Relaxed crystal structures

LiMnBO3 (P-6), relaxed in r2SCAN+U:
{"group": "P-6", "cell": {"a": 8.163, "c": 3.146}, "sites": [["Li", "3k", 0.2835, 0.9841, 0.5], ["Mn", "3j", 0.9891, 0.6287, 0], ["B", "1a", 0, 0, 0], ["B", "1d", "1/3", "2/3", 0.5], ["B", "1f", "2/3", "1/3", 0.5], ["O", "3j", 0.1163, 0.9218, 0], ["O", "3k", 0.778, 0.5281, 0.5], ["O", "3k", 0.1387, 0.577, 0.5]]}

MnB2O4 (I422), relaxed in r2SCAN+U:
{"group": "I422", "cell": {"a": 5.517, "c": 4.024}, "sites": [["Mn", "2a", 0, 0, 0], ["B", "4c", 0, 0.5, 0], ["O", "8j", 0.1388, 0.6388, 0.25]]}

MnB2O4 (Ama2), relaxed in r2SCAN+U:
{"group": "Ama2", "cell": {"a": 7.286, "b": 7.438, "c": 4.363}, "sites": [["Mn", "4b", 0.25, -0.0064, 0.988], ["B", "8c", 0.0567, 0.3243, 0.0177], ["O", "4a", 0, 0, 0.6399], ["O", "8c", 0.9535, 0.1844, 0.184], ["O", "4b", 0.25, 0.2863, 0.1141]]}

MnB2O4 (C2221), relaxed in r2SCAN+U:
{"group": "C222_1", "cell": {"a": 4.126, "b": 7.779, "c": 7.397}, "sites": [["Mn", "4b", 0, 0.0305, 0.25], ["B", "8c", 0.0738, 0.3387, 0.0577], ["O", "4a", 0.7436, 0, 0], ["O", "8c", 0.2946, 0.1914, 0.0569], ["O", "4b", 0, 0.3757, 0.25]]}
